Relaxed structures from a DFT study of the reaction Si3H8(g) + H* → Si2H5* + SiH4(g) (exchange with a surface group; the molecule's Si atom gives one of its own H atoms to the leaving group, and takes the surface's) at a surface Ge atom next to Si on H-covered Si(001)-2×1

They can include metastable forms and reference structures, such as a clean host or a free molecule. Learned potentials proposed many of the starting structures, and made any amorphous part.

A slab (GeH56Si114), relaxed in r2SCAN+rVV10 with the first 64 atoms held:
171
Lattice="15.3748 0 0 0 15.3748 0 0 0 27.5" pbc="T T F"
H 1.922 0.789 6
H 5.766 0.789 6
H 9.609 0.789 6
H 13.453 0.789 6
H 1.922 3.055 6
H 5.766 3.055 6
H 9.609 3.055 6
H 13.453 3.055 6
H 1.922 4.633 6
H 5.766 4.633 6
H 9.609 4.633 6
H 13.453 4.633 6
H 1.922 6.899 6
H 5.766 6.899 6
H 9.609 6.899 6
H 13.453 6.899 6
H 1.922 8.476 6
H 5.766 8.476 6
H 9.609 8.476 6
H 13.453 8.476 6
H 1.922 10.742 6
H 5.766 10.742 6
H 9.609 10.742 6
H 13.453 10.742 6
H 1.922 12.32 6
H 5.766 12.32 6
H 9.609 12.32 6
H 13.453 12.32 6
H 1.922 14.586 6
H 5.766 14.586 6
H 9.609 14.586 6
H 13.453 14.586 6
Si 1.922 1.922 6.968
Si 5.766 1.922 6.968
Si 9.609 1.922 6.968
Si 13.453 1.922 6.968
Si 1.922 5.766 6.968
Si 5.766 5.766 6.968
Si 9.609 5.766 6.968
Si 13.453 5.766 6.968
Si 1.922 9.609 6.968
Si 5.766 9.609 6.968
Si 9.609 9.609 6.968
Si 13.453 9.609 6.968
Si 1.922 13.453 6.968
Si 5.766 13.453 6.968
Si 9.609 13.453 6.968
Si 13.453 13.453 6.968
Si 0 1.922 8.327
Si 3.844 1.922 8.327
Si 7.687 1.922 8.327
Si 11.531 1.922 8.327
Si 0 5.766 8.327
Si 3.844 5.766 8.327
Si 7.687 5.766 8.327
Si 11.531 5.766 8.327
Si 0 9.609 8.327
Si 3.844 9.609 8.327
Si 7.687 9.609 8.327
Si 11.531 9.609 8.327
Si 0 13.453 8.327
Si 3.844 13.453 8.327
Si 7.687 13.453 8.327
Si 11.531 13.453 8.327
Si 3.877 0 9.684
Si 7.654 0 9.684
Si 11.564 0 9.683
Si 15.342 0 9.683
Si 3.878 3.844 9.684
Si 7.655 3.844 9.685
Si 11.563 3.843 9.682
Si 15.343 3.842 9.681
Si 3.878 7.688 9.687
Si 7.654 7.688 9.686
Si 11.561 7.687 9.686
Si 15.343 7.688 9.684
Si 3.878 11.531 9.685
Si 7.654 11.53 9.686
Si 11.563 11.532 9.682
Si 15.344 11.532 9.682
Si 1.921 0.001 10.957
Si 9.61 0 10.957
Si 1.921 3.841 10.955
Si 9.61 3.844 10.959
Si 1.922 7.688 10.96
Si 9.606 7.688 10.964
Si 1.923 11.531 10.957
Si 9.61 11.531 10.959
Si 5.766 0.001 11.126
Si 13.453 0 11.125
Si 5.766 3.845 11.129
Si 13.453 3.838 11.118
Si 5.767 7.688 11.132
Si 13.452 7.688 11.123
Si 5.766 11.529 11.13
Si 13.454 11.537 11.118
Si 1.922 1.922 12.274
Si 9.61 1.921 12.274
Si 1.919 5.762 12.27
Si 9.606 5.763 12.279
Si 1.923 9.611 12.276
Si 9.607 9.612 12.279
Si 1.92 13.454 12.271
Si 9.61 13.454 12.273
Si 5.765 1.922 12.53
Si 13.453 1.921 12.525
Si 5.766 5.766 12.535
Si 13.453 5.757 12.514
Si 5.765 9.608 12.538
Si 13.454 9.618 12.515
Si 5.767 13.453 12.527
Si 13.453 13.454 12.525
Si 0.108 1.921 13.767
Si 3.733 1.922 13.769
Si 7.798 1.918 13.768
Si 11.423 1.921 13.766
Si 7.797 5.744 13.776
Si 0.101 5.758 13.757
Si 3.73 5.759 13.766
Si 11.431 5.756 13.759
Si 0.102 9.617 13.76
Si 3.732 9.611 13.778
Si 7.797 9.632 13.776
Si 11.432 9.619 13.76
Si 0.109 13.453 13.767
Si 3.733 13.454 13.762
Si 7.798 13.457 13.768
Si 11.423 13.454 13.766
Si 0.717 -0.001 14.987
Si 8.408 0 14.988
Si 10.816 0 14.987
Si 0.714 3.844 14.986
Si 3.122 3.842 14.99
Si 8.409 3.83 14.995
Si 10.817 3.841 14.988
Si 0.686 7.687 14.97
Si 3.084 7.68 14.961
Ge 8.442 7.688 15.016
Si 10.88 7.687 14.978
Si 0.714 11.532 14.99
Si 3.122 11.538 14.987
Si 8.409 11.546 14.996
Si 10.818 11.535 14.989
Si 3.125 15.373 14.987
H 5.745 6.047 16.344
H 5.699 9.447 16.342
H 7.872 -0.001 16.381
H 11.353 0 16.38
H 0.18 3.848 16.381
H 3.655 3.842 16.384
H 7.876 3.829 16.39
H 11.358 3.842 16.38
H 0.165 7.685 16.369
H 3.563 7.659 16.374
H 11.424 7.685 16.367
H 0.179 11.53 16.384
H 7.876 11.549 16.39
H 11.358 11.535 16.38
H 3.665 11.563 16.377
H 0.181 15.373 16.381
H 3.661 15.369 16.38
H 7.946 7.694 16.471
Si 5.673 6.578 17.732
Si 5.636 8.93 17.74
H 2.499 9.487 18.014
H 4.442 6.037 18.367
H 6.85 6.071 18.486
H 6.837 9.443 18.456
Si 3.722 9.746 18.818
H 3.825 11.206 19.067
H 3.578 9.055 20.126

A slab (GeH56Si114), relaxed in r2SCAN+rVV10 with the first 64 atoms held:
171
Lattice="15.3748 0 0 0 15.3748 0 0 0 27.5" pbc="T T F"
H 1.922 0.789 6
H 5.766 0.789 6
H 9.609 0.789 6
H 13.453 0.789 6
H 1.922 3.055 6
H 5.766 3.055 6
H 9.609 3.055 6
H 13.453 3.055 6
H 1.922 4.633 6
H 5.766 4.633 6
H 9.609 4.633 6
H 13.453 4.633 6
H 1.922 6.899 6
H 5.766 6.899 6
H 9.609 6.899 6
H 13.453 6.899 6
H 1.922 8.476 6
H 5.766 8.476 6
H 9.609 8.476 6
H 13.453 8.476 6
H 1.922 10.742 6
H 5.766 10.742 6
H 9.609 10.742 6
H 13.453 10.742 6
H 1.922 12.32 6
H 5.766 12.32 6
H 9.609 12.32 6
H 13.453 12.32 6
H 1.922 14.586 6
H 5.766 14.586 6
H 9.609 14.586 6
H 13.453 14.586 6
Si 1.922 1.922 6.968
Si 5.766 1.922 6.968
Si 9.609 1.922 6.968
Si 13.453 1.922 6.968
Si 1.922 5.766 6.968
Si 5.766 5.766 6.968
Si 9.609 5.766 6.968
Si 13.453 5.766 6.968
Si 1.922 9.609 6.968
Si 5.766 9.609 6.968
Si 9.609 9.609 6.968
Si 13.453 9.609 6.968
Si 1.922 13.453 6.968
Si 5.766 13.453 6.968
Si 9.609 13.453 6.968
Si 13.453 13.453 6.968
Si 0 1.922 8.327
Si 3.844 1.922 8.327
Si 7.687 1.922 8.327
Si 11.531 1.922 8.327
Si 0 5.766 8.327
Si 3.844 5.766 8.327
Si 7.687 5.766 8.327
Si 11.531 5.766 8.327
Si 0 9.609 8.327
Si 3.844 9.609 8.327
Si 7.687 9.609 8.327
Si 11.531 9.609 8.327
Si 0 13.453 8.327
Si 3.844 13.453 8.327
Si 7.687 13.453 8.327
Si 11.531 13.453 8.327
Si 3.877 0 9.684
Si 7.654 0 9.684
Si 11.564 0 9.683
Si 15.342 0 9.683
Si 3.878 3.844 9.684
Si 7.654 3.844 9.685
Si 11.563 3.843 9.682
Si 15.343 3.842 9.681
Si 3.878 7.687 9.687
Si 7.654 7.688 9.686
Si 11.56 7.688 9.686
Si 15.343 7.688 9.684
Si 3.878 11.531 9.685
Si 7.654 11.53 9.686
Si 11.563 11.532 9.682
Si 15.344 11.532 9.682
Si 1.921 0.001 10.957
Si 9.61 0 10.957
Si 1.922 3.842 10.956
Si 9.61 3.844 10.959
Si 1.922 7.688 10.961
Si 9.606 7.688 10.965
Si 1.923 11.531 10.957
Si 9.61 11.531 10.959
Si 5.765 0.001 11.126
Si 13.453 0 11.124
Si 5.765 3.845 11.129
Si 13.453 3.839 11.118
Si 5.767 7.688 11.132
Si 13.452 7.688 11.123
Si 5.765 11.529 11.129
Si 13.454 11.536 11.118
Si 1.922 1.922 12.273
Si 9.609 1.922 12.273
Si 1.92 5.762 12.273
Si 9.607 5.763 12.279
Si 1.922 9.611 12.276
Si 9.608 9.613 12.279
Si 1.92 13.454 12.272
Si 9.61 13.454 12.273
Si 5.765 1.922 12.53
Si 13.453 1.921 12.524
Si 5.764 5.765 12.536
Si 13.452 5.758 12.515
Si 5.765 9.609 12.537
Si 13.453 9.618 12.516
Si 5.767 13.454 12.528
Si 13.454 13.454 12.525
Si 0.108 1.921 13.765
Si 3.733 1.922 13.769
Si 7.798 1.918 13.768
Si 11.423 1.921 13.765
Si 7.796 5.743 13.775
Si 0.101 5.759 13.758
Si 3.729 5.76 13.771
Si 11.431 5.757 13.761
Si 0.102 9.617 13.76
Si 3.731 9.61 13.778
Si 7.797 9.633 13.775
Si 11.432 9.619 13.761
Si 0.109 13.453 13.767
Si 3.733 13.455 13.763
Si 7.798 13.458 13.767
Si 11.423 13.455 13.765
Si 0.716 0.001 14.986
Si 3.125 -0.001 14.987
Si 8.408 0 14.988
Si 10.816 0.001 14.986
Si 0.711 3.842 14.986
Si 3.119 3.841 14.993
Si 8.409 3.831 14.995
Si 10.817 3.841 14.988
Si 0.687 7.687 14.972
Si 3.085 7.682 14.966
Ge 8.439 7.688 15.012
Si 10.876 7.688 14.979
Si 0.714 11.532 14.99
Si 3.122 11.537 14.987
Si 8.409 11.546 14.996
Si 10.818 11.536 14.988
H 5.744 6.062 16.349
H 5.709 9.471 16.329
H 0.181 0.001 16.38
H 7.872 -0.001 16.381
H 11.353 0.001 16.379
H 0.171 3.842 16.378
H 3.651 3.837 16.387
H 7.875 3.83 16.389
H 11.361 3.839 16.378
H 0.163 7.686 16.37
H 3.567 7.671 16.379
H 11.407 7.687 16.375
H 0.178 11.531 16.383
H 11.36 11.538 16.379
H 3.665 11.561 16.377
H 7.877 11.551 16.39
H 3.66 15.372 16.381
H 7.944 7.692 16.467
Si 5.698 6.607 17.733
Si 5.672 8.958 17.729
H 2.544 9.5 18.07
H 4.476 6.076 18.394
H 6.891 9.464 18.419
H 6.885 6.106 18.473
Si 3.782 9.781 18.842
H 3.879 11.246 19.066
H 3.672 9.109 20.164

A slab (GeH56Si114), relaxed in r2SCAN+rVV10 with the first 64 atoms held:
171
Lattice="15.3748 0 0 0 15.3748 0 0 0 27.5" pbc="T T F"
H 1.922 0.789 6
H 5.766 0.789 6
H 9.609 0.789 6
H 13.453 0.789 6
H 1.922 3.055 6
H 5.766 3.055 6
H 9.609 3.055 6
H 13.453 3.055 6
H 1.922 4.633 6
H 5.766 4.633 6
H 9.609 4.633 6
H 13.453 4.633 6
H 1.922 6.899 6
H 5.766 6.899 6
H 9.609 6.899 6
H 13.453 6.899 6
H 1.922 8.476 6
H 5.766 8.476 6
H 9.609 8.476 6
H 13.453 8.476 6
H 1.922 10.742 6
H 5.766 10.742 6
H 9.609 10.742 6
H 13.453 10.742 6
H 1.922 12.32 6
H 5.766 12.32 6
H 9.609 12.32 6
H 13.453 12.32 6
H 1.922 14.586 6
H 5.766 14.586 6
H 9.609 14.586 6
H 13.453 14.586 6
Si 1.922 1.922 6.968
Si 5.766 1.922 6.968
Si 9.609 1.922 6.968
Si 13.453 1.922 6.968
Si 1.922 5.766 6.968
Si 5.766 5.766 6.968
Si 9.609 5.766 6.968
Si 13.453 5.766 6.968
Si 1.922 9.609 6.968
Si 5.766 9.609 6.968
Si 9.609 9.609 6.968
Si 13.453 9.609 6.968
Si 1.922 13.453 6.968
Si 5.766 13.453 6.968
Si 9.609 13.453 6.968
Si 13.453 13.453 6.968
Si 0 1.922 8.327
Si 3.844 1.922 8.327
Si 7.687 1.922 8.327
Si 11.531 1.922 8.327
Si 0 5.766 8.327
Si 3.844 5.766 8.327
Si 7.687 5.766 8.327
Si 11.531 5.766 8.327
Si 0 9.609 8.327
Si 3.844 9.609 8.327
Si 7.687 9.609 8.327
Si 11.531 9.609 8.327
Si 0 13.453 8.327
Si 3.844 13.453 8.327
Si 7.687 13.453 8.327
Si 11.531 13.453 8.327
Si 3.876 0 9.683
Si 7.653 0.001 9.682
Si 11.566 0 9.682
Si 15.343 0 9.683
Si 3.875 3.843 9.683
Si 7.655 3.844 9.684
Si 11.565 3.843 9.683
Si 15.342 3.843 9.683
Si 3.877 7.688 9.685
Si 7.655 7.688 9.685
Si 11.562 7.688 9.686
Si 15.341 7.688 9.685
Si 3.876 11.531 9.684
Si 7.656 11.53 9.685
Si 11.564 11.53 9.684
Si 15.342 11.531 9.684
Si 1.922 0 10.958
Si 9.61 0.003 10.952
Si 1.921 3.843 10.958
Si 9.611 3.842 10.956
Si 1.921 7.687 10.959
Si 9.608 7.689 10.964
Si 1.922 11.531 10.958
Si 9.611 11.529 10.961
Si 5.764 0.001 11.123
Si 13.454 0.001 11.124
Si 5.764 3.841 11.123
Si 13.454 3.842 11.124
Si 5.767 7.688 11.128
Si 13.451 7.688 11.128
Si 5.765 11.531 11.125
Si 13.453 11.53 11.126
Si 1.921 1.922 12.274
Si 9.61 1.921 12.273
Si 1.921 5.765 12.274
Si 9.608 5.762 12.273
Si 1.921 9.609 12.274
Si 9.61 9.609 12.285
Si 1.922 13.453 12.274
Si 9.61 13.457 12.266
Si 5.765 1.921 12.527
Si 13.452 1.922 12.528
Si 5.761 5.762 12.524
Si 13.453 5.763 12.526
Si 5.765 9.612 12.53
Si 13.45 9.611 12.532
Si 5.763 13.455 12.524
Si 13.455 13.454 12.525
Si 0.109 1.922 13.768
Si 3.734 1.921 13.767
Si 7.797 1.915 13.766
Si 11.421 1.921 13.768
Si 7.792 5.74 13.757
Si 0.108 5.765 13.768
Si 3.733 5.765 13.768
Si 11.422 5.761 13.765
Si 0.109 9.609 13.769
Si 3.733 9.61 13.769
Si 7.794 9.63 13.772
Si 11.423 9.611 13.783
Si 0.109 13.453 13.767
Si 3.734 13.453 13.768
Si 7.797 13.463 13.756
Si 11.422 13.458 13.758
Si 0.718 0 14.987
Si 3.126 0 14.987
Si 10.814 -0.001 14.987
Si 0.717 3.843 14.987
Si 3.125 3.843 14.987
Si 8.403 3.832 14.987
Si 10.811 3.841 14.987
Si 0.717 7.687 14.987
Si 3.126 7.687 14.987
Ge 8.397 7.677 15.023
Si 10.845 7.678 15
Si 0.717 11.531 14.988
Si 3.126 11.532 14.988
Si 10.815 11.546 14.988
Si 8.404 11.553 14.981
Si 8.406 15.373 14.987
H 0.181 -0.001 16.38
H 3.661 0.001 16.381
H 0.181 3.842 16.381
H 3.661 3.843 16.381
H 7.864 3.838 16.379
H 11.347 3.843 16.381
H 0.181 7.686 16.381
H 3.662 7.687 16.381
H 7.828 7.657 16.45
H 11.396 7.656 16.388
H 0.181 11.532 16.381
H 3.662 11.532 16.382
H 7.84 11.568 16.363
H 11.37 11.574 16.374
H 7.866 15.368 16.38
H 11.352 15.369 16.38
H 9.628 9.65 17.096
H 9.692 13.033 18.233
Si 9.689 9.851 18.569
H 7.55 12.172 18.941
H 11.102 9.644 18.99
Si 9.019 12.029 19.099
H 8.701 6.884 19.206
H 6.897 8.489 19.152
Si 8.301 8.266 19.58
H 9.367 12.314 20.516
H 8.371 8.397 21.058

A slab (GeH52Si113), relaxed in r2SCAN+rVV10 with the first 64 atoms held:
166
Lattice="15.3748 0 0 0 15.3748 0 0 0 27.5" pbc="T T F"
H 1.922 0.789 6
H 5.766 0.789 6
H 9.609 0.789 6
H 13.453 0.789 6
H 1.922 3.055 6
H 5.766 3.055 6
H 9.609 3.055 6
H 13.453 3.055 6
H 1.922 4.633 6
H 5.766 4.633 6
H 9.609 4.633 6
H 13.453 4.633 6
H 1.922 6.899 6
H 5.766 6.899 6
H 9.609 6.899 6
H 13.453 6.899 6
H 1.922 8.476 6
H 5.766 8.476 6
H 9.609 8.476 6
H 13.453 8.476 6
H 1.922 10.742 6
H 5.766 10.742 6
H 9.609 10.742 6
H 13.453 10.742 6
H 1.922 12.32 6
H 5.766 12.32 6
H 9.609 12.32 6
H 13.453 12.32 6
H 1.922 14.586 6
H 5.766 14.586 6
H 9.609 14.586 6
H 13.453 14.586 6
Si 1.922 1.922 6.968
Si 5.766 1.922 6.968
Si 9.609 1.922 6.968
Si 13.453 1.922 6.968
Si 1.922 5.766 6.968
Si 5.766 5.766 6.968
Si 9.609 5.766 6.968
Si 13.453 5.766 6.968
Si 1.922 9.609 6.968
Si 5.766 9.609 6.968
Si 9.609 9.609 6.968
Si 13.453 9.609 6.968
Si 1.922 13.453 6.968
Si 5.766 13.453 6.968
Si 9.609 13.453 6.968
Si 13.453 13.453 6.968
Si 0 1.922 8.327
Si 3.844 1.922 8.327
Si 7.687 1.922 8.327
Si 11.531 1.922 8.327
Si 0 5.766 8.327
Si 3.844 5.766 8.327
Si 7.687 5.766 8.327
Si 11.531 5.766 8.327
Si 0 9.609 8.327
Si 3.844 9.609 8.327
Si 7.687 9.609 8.327
Si 11.531 9.609 8.327
Si 0 13.453 8.327
Si 3.844 13.453 8.327
Si 7.687 13.453 8.327
Si 11.531 13.453 8.327
Si 3.876 0 9.683
Si 7.654 0 9.684
Si 11.564 0.001 9.682
Si 15.342 0.001 9.683
Si 3.876 3.843 9.683
Si 7.656 3.844 9.684
Si 11.568 3.842 9.681
Si 15.343 3.844 9.684
Si 3.877 7.688 9.685
Si 7.653 7.688 9.685
Si 11.563 7.688 9.684
Si 15.343 7.688 9.685
Si 3.876 11.531 9.685
Si 7.655 11.53 9.686
Si 11.562 11.53 9.685
Si 15.342 11.531 9.685
Si 1.921 0.002 10.957
Si 9.61 -0.001 10.955
Si 1.923 3.845 10.959
Si 9.615 3.839 10.952
Si 1.923 7.69 10.961
Si 9.608 7.688 10.959
Si 1.921 11.531 10.96
Si 9.609 11.527 10.962
Si 5.764 0 11.125
Si 13.452 0.002 11.123
Si 5.765 3.842 11.123
Si 13.454 3.844 11.126
Si 5.765 7.691 11.129
Si 13.452 7.687 11.126
Si 5.764 11.531 11.127
Si 13.452 11.53 11.126
Si 1.922 1.923 12.274
Si 9.61 1.92 12.272
Si 1.924 5.767 12.276
Si 9.618 5.76 12.263
Si 1.923 9.611 12.28
Si 9.603 9.605 12.284
Si 1.919 13.455 12.272
Si 9.61 13.454 12.271
Si 5.764 1.921 12.526
Si 13.453 1.922 12.527
Si 5.764 5.764 12.523
Si 13.453 5.765 12.528
Si 5.761 9.613 12.536
Si 13.449 9.608 12.527
Si 5.763 13.454 12.527
Si 13.451 13.456 12.523
Si 7.804 5.746 13.738
Si 0.109 1.924 13.767
Si 3.734 1.923 13.768
Si 7.796 1.917 13.764
Si 11.422 1.921 13.767
Si 0.11 5.766 13.768
Si 3.737 5.767 13.771
Si 11.421 5.763 13.769
Si 0.105 9.609 13.767
Si 3.732 9.615 13.782
Si 7.79 9.622 13.776
Si 11.42 9.607 13.774
Si 0.105 13.457 13.763
Si 3.73 13.456 13.766
Si 7.796 13.459 13.761
Si 11.422 13.455 13.764
Si 0.716 0.001 14.986
Si 3.124 0.002 14.987
Si 8.405 0 14.985
Si 10.813 0 14.986
Si 0.719 3.845 14.988
Si 3.127 3.845 14.989
Si 8.402 3.839 14.978
Si 10.809 3.841 14.986
Si 0.714 7.688 14.988
Si 3.123 7.687 14.991
Ge 8.382 7.672 15.047
Si 10.834 7.684 15.001
Si 0.704 11.535 14.982
Si 3.109 11.541 14.991
Si 8.411 11.545 14.982
Si 10.817 11.535 14.985
H 0.179 0 16.379
H 3.659 0 16.381
H 11.349 -0.001 16.38
H 0.183 3.844 16.381
H 3.663 3.844 16.383
H 7.863 3.849 16.371
H 11.342 3.842 16.381
H 0.179 7.687 16.382
H 3.652 7.678 16.389
H 11.381 7.679 16.389
H 0.168 11.537 16.376
H 11.349 11.539 16.38
H 3.62 11.564 16.392
H 7.892 11.564 16.381
H 7.868 15.373 16.378
H 5.561 9.95 16.55
H 6.363 6.287 17.017
Si 7.319 7.42 17.169
Si 6.12 9.331 17.78
H 8.307 7.041 18.215
H 7.001 10.319 18.453
H 4.997 8.988 18.691
